Relaxed crystal structures

LiPdTe (F-43m), relaxed in r2SCAN:
{"group": "F-43m", "cell": {"a": 6.191}, "sites": [["Li", "4a", 0, 0, 0], ["Pd", "4c", 0.25, 0.25, 0.25], ["Te", "4b", 0.5, 0.5, 0.5]]}

LiPtTe (F-43m), relaxed in r2SCAN:
{"group": "F-43m", "cell": {"a": 6.164}, "sites": [["Li", "4a", 0, 0, 0], ["Pt", "4c", 0.25, 0.25, 0.25], ["Te", "4b", 0.5, 0.5, 0.5]]}

MgRhTe (F-43m), relaxed in r2SCAN:
{"group": "F-43m", "cell": {"a": 6.214}, "sites": [["Mg", "4a", 0, 0, 0], ["Rh", "4c", 0.25, 0.25, 0.25], ["Te", "4b", 0.5, 0.5, 0.5]]}

LuAlTe (P4/nmm), relaxed in PBEsol:
{"group": "P4/nmm", "origin": 2, "cell": {"a": 4.09, "c": 8.458}, "sites": [["Lu", "2c", 0.25, 0.25, 0.2773], ["Al", "2a", 0.75, 0.25, 0], ["Te", "2c", 0.25, 0.25, 0.6504]]}

ScSiTe (P-3m1), relaxed in r2SCAN:
{"group": "P-3m1", "cell": {"a": 3.932, "c": 11.229}, "sites": [["Sc", "2c", 0, 0, 0.1948], ["Si", "2d", "1/3", "2/3", 0.9671], ["Te", "2d", "1/3", "2/3", 0.3442]]}

TaSiTe (P4/nmm), relaxed in PBEsol:
{"group": "P4/nmm", "origin": 2, "cell": {"a": 3.496, "c": 10.122}, "sites": [["Ta", "2c", 0.25, 0.25, 0.193], ["Si", "2a", 0.75, 0.25, 0], ["Te", "2c", 0.25, 0.25, 0.6633]]}

LuSbTe (P4/nmm), relaxed in PBEsol:
{"group": "P4/nmm", "origin": 2, "cell": {"a": 4.184, "c": 8.941}, "sites": [["Lu", "2c", 0.25, 0.25, 0.275], ["Sb", "2a", 0.75, 0.25, 0], ["Te", "2c", 0.25, 0.25, 0.6219]]}

AlTaTe (P4/nmm), relaxed in PBEsol:
{"group": "P4/nmm", "origin": 2, "cell": {"a": 3.72, "c": 8.377}, "sites": [["Ta", "2c", 0.25, 0.25, 0.2507], ["Al", "2a", 0.75, 0.25, 0], ["Te", "2c", 0.25, 0.25, 0.6226]]}
